Relaxed surfaces of Mg3WO6 (I4/mmm)

Miller indices refer to the conventional cell with roughly a = 4.0 Å, c = 25.0 Å. A slab's termination, or an adsorbate's site, needn't be the most stable one. Unless it was free, the lattice is the bulk crystal's, which may come from another functional.

A (001) slab (6 Mg, 12 O and 2 W atoms), relaxed in r2SCAN+rVV10:
20
Lattice="3.9639 0 0 0 3.9639 0 0 0 27.5245" pbc="T T F"
O 0 0 7.369
W 0 0 9.047
O 1.982 0 9.35
O 0 1.982 9.35
O 0 0 11.326
Mg 1.982 0 11.522
Mg 0 1.982 11.522
O 1.982 1.982 11.704
Mg 0 0 13.762
O 1.982 0 13.762
O 0 1.982 13.762
Mg 1.982 1.982 13.762
O 1.982 1.982 15.821
Mg 1.982 0 16.002
Mg 0 1.982 16.002
O 0 0 16.199
O 1.982 0 18.175
O 0 1.982 18.175
W 0 0 18.478
O 0 0 20.156

A (001) slab (12 Mg, 24 O and 4 W atoms), relaxed in r2SCAN+rVV10 with the first 24 atoms held:
40
Lattice="3.9639 0 0 0 3.9639 0 0 0 40.8465" pbc="T T F"
Mg 0 0 13.762
O 1.982 0 13.762
O 0 1.982 13.762
Mg 1.982 1.982 13.762
O 1.982 1.982 15.818
Mg 1.982 0 16.003
Mg 0 1.982 16.003
O 0 0 16.202
O 1.982 0 18.171
O 0 1.982 18.171
W 0 0 18.472
O 0 0 20.154
O 1.982 1.982 20.692
W 1.982 1.982 22.374
O 1.982 0 22.676
O 0 1.982 22.676
O 1.982 1.982 24.644
Mg 1.982 0 24.843
Mg 0 1.982 24.843
O 0 0 25.028
Mg 0 0 27.084
O 1.982 0 27.084
O 0 1.982 27.084
Mg 1.982 1.982 27.084
O 0 0 7.369
W 0 0 9.047
O 1.982 0 9.35
O 0 1.982 9.35
O 0 0 11.326
Mg 1.982 0 11.522
Mg 0 1.982 11.522
O 1.982 1.982 11.704
O 0 0 29.143
Mg 1.982 0 29.325
Mg 0 1.982 29.325
O 1.982 1.982 29.521
O 1.982 0 31.497
O 0 1.982 31.497
W 1.982 1.982 31.8
O 1.982 1.982 33.478
